Relaxed structures: P63/mmc Ru(10-10) on P212121 GeF2(101)

4 cells of Ru(10-10) on 1 of GeF2(101), with [1-21-3] along [010]; the film is strained by +4.3% and −3.7% in the plane and +0.4% along its normal. The learned potential PET-MAD placed the film on the substrate, for up to three pairs of terminations. DFT then relaxed up to 6 Å on each side of the interface, with the rest of the substrate held and the rest of the film rigid, and the same atoms of each slab alone.

The interface (F40Ge20Ru40), relaxed in r2SCAN+rVV10:
100
Lattice="5.0903 0 0 0 9.093 0 0 0 43.2" pbc="T T F"
Ge 0.007 3.523 6.548
F 4.623 0.705 6.805
F 0.476 5.229 6.957
Ge 2.62 6.536 7.429
F 1.384 7.962 7.454
F 1.407 2.872 7.648
F 3.951 3.509 8.143
Ge 0.082 0.146 8.397
F 3.936 7.738 8.359
F 2.955 1.248 9.105
F 2.127 6.017 9.107
Ge 2.575 2.972 9.426
Ge 0.004 5.764 10.538
F 4.619 2.81 10.774
F 0.432 7.471 11.012
Ge 2.527 8.627 11.492
F 1.366 1.017 11.572
F 1.195 5.09 11.854
F 3.74 5.878 12.131
F 3.895 0.846 12.4
Ge 5.051 2.349 12.499
F 3.017 3.438 12.924
F 2.073 8.157 13.235
Ge 2.585 5.166 13.458
Ge 0.04 7.941 14.384
F 4.619 4.95 14.607
F 0.472 0.576 14.918
Ge 2.506 1.665 15.343
F 1.35 3.168 15.442
F 1.195 7.229 15.711
F 3.74 8.017 15.988
F 3.895 2.985 16.257
Ge 5.051 4.488 16.355
F 3.017 5.577 16.781
F 2.073 1.203 17.091
Ge 2.585 7.305 17.314
Ge 0.04 0.987 18.241
F 4.619 7.089 18.464
F 0.472 2.715 18.775
Ge 2.506 3.804 19.2
F 1.35 5.307 19.299
F 1.195 0.275 19.568
F 3.766 1.066 19.881
F 3.914 5.152 20.138
Ge 5.08 6.59 20.194
F 3.006 7.774 20.656
F 2.153 3.351 20.917
Ge 2.504 0.381 21.112
Ge 4.57 2.886 22.764
F 4.472 9.037 22.95
F 4.171 4.664 23.221
Ge 2.387 5.8 23.193
F 2.931 2.305 23.696
F 0.579 6.964 23.889
F 1.698 0.169 24.014
F 0.247 2.665 24.413
F 3.162 6.885 24.493
Ge 0.049 8.54 24.531
F 1.873 4.704 24.577
Ge 2.64 1.391 25.39
Ru 4.364 0.184 26.628
Ru 0.694 2.399 26.648
Ru 1.821 4.768 26.738
Ru 3.186 6.949 26.751
Ru 1.85 0.126 27.489
Ru 3.209 2.509 27.5
Ru 4.433 4.701 27.459
Ru 0.632 6.99 27.458
Ru 5.075 1.318 28.938
Ru 1.255 3.566 28.933
Ru 2.528 5.845 28.959
Ru 3.782 8.116 28.953
Ru 2.536 1.293 29.744
Ru 5.072 5.851 29.733
Ru 3.786 3.581 29.765
Ru 1.249 8.125 29.756
Ru 4.434 0.171 31.332
Ru 0.618 2.436 31.326
Ru 1.888 4.71 31.332
Ru 3.162 6.991 31.324
Ru 1.887 0.169 32.08
Ru 3.159 2.442 32.08
Ru 4.432 4.715 32.08
Ru 0.614 6.989 32.08
Ru 5.068 1.303 33.664
Ru 1.25 3.576 33.664
Ru 2.523 5.85 33.664
Ru 3.796 8.123 33.664
Ru 2.526 1.3 34.44
Ru 3.799 3.574 34.44
Ru 5.071 5.847 34.44
Ru 1.253 8.12 34.44
Ru 4.434 0.165 35.965
Ru 0.616 2.439 35.965
Ru 1.888 4.712 35.965
Ru 3.161 6.985 35.965
Ru 1.885 0.169 36.618
Ru 3.157 2.442 36.618
Ru 4.43 4.715 36.618
Ru 0.612 6.989 36.618

The strained slab of P63/mmc Ru(10-10) alone (Ru40), relaxed in r2SCAN+rVV10:
40
Lattice="5.0903 0 0 0 9.093 0 0 0 23.04" pbc="T T F"
Ru 4.434 0.175 6.627
Ru 0.618 2.447 6.627
Ru 1.889 4.721 6.627
Ru 3.164 6.993 6.627
Ru 1.891 0.172 7.243
Ru 3.164 2.446 7.243
Ru 4.436 4.719 7.243
Ru 0.62 6.992 7.243
Ru 5.074 1.309 8.817
Ru 1.256 3.582 8.817
Ru 2.529 5.856 8.817
Ru 3.801 8.129 8.817
Ru 2.527 1.311 9.561
Ru 3.8 3.584 9.561
Ru 5.072 5.857 9.561
Ru 1.255 8.13 9.561
Ru 4.436 0.173 11.16
Ru 0.619 2.446 11.16
Ru 1.891 4.72 11.16
Ru 3.164 6.993 11.16
Ru 1.891 0.175 11.901
Ru 3.163 2.448 11.901
Ru 4.436 4.721 11.901
Ru 0.618 6.994 11.901
Ru 5.072 1.309 13.485
Ru 1.254 3.582 13.485
Ru 2.527 5.855 13.485
Ru 3.799 8.128 13.485
Ru 2.53 1.306 14.261
Ru 3.802 3.579 14.261
Ru 5.075 5.853 14.261
Ru 1.257 8.126 14.261
Ru 4.437 0.171 15.787
Ru 0.62 2.444 15.787
Ru 1.892 4.718 15.787
Ru 3.165 6.991 15.787
Ru 1.889 0.174 16.44
Ru 3.161 2.448 16.44
Ru 4.434 4.721 16.44
Ru 0.616 6.994 16.44
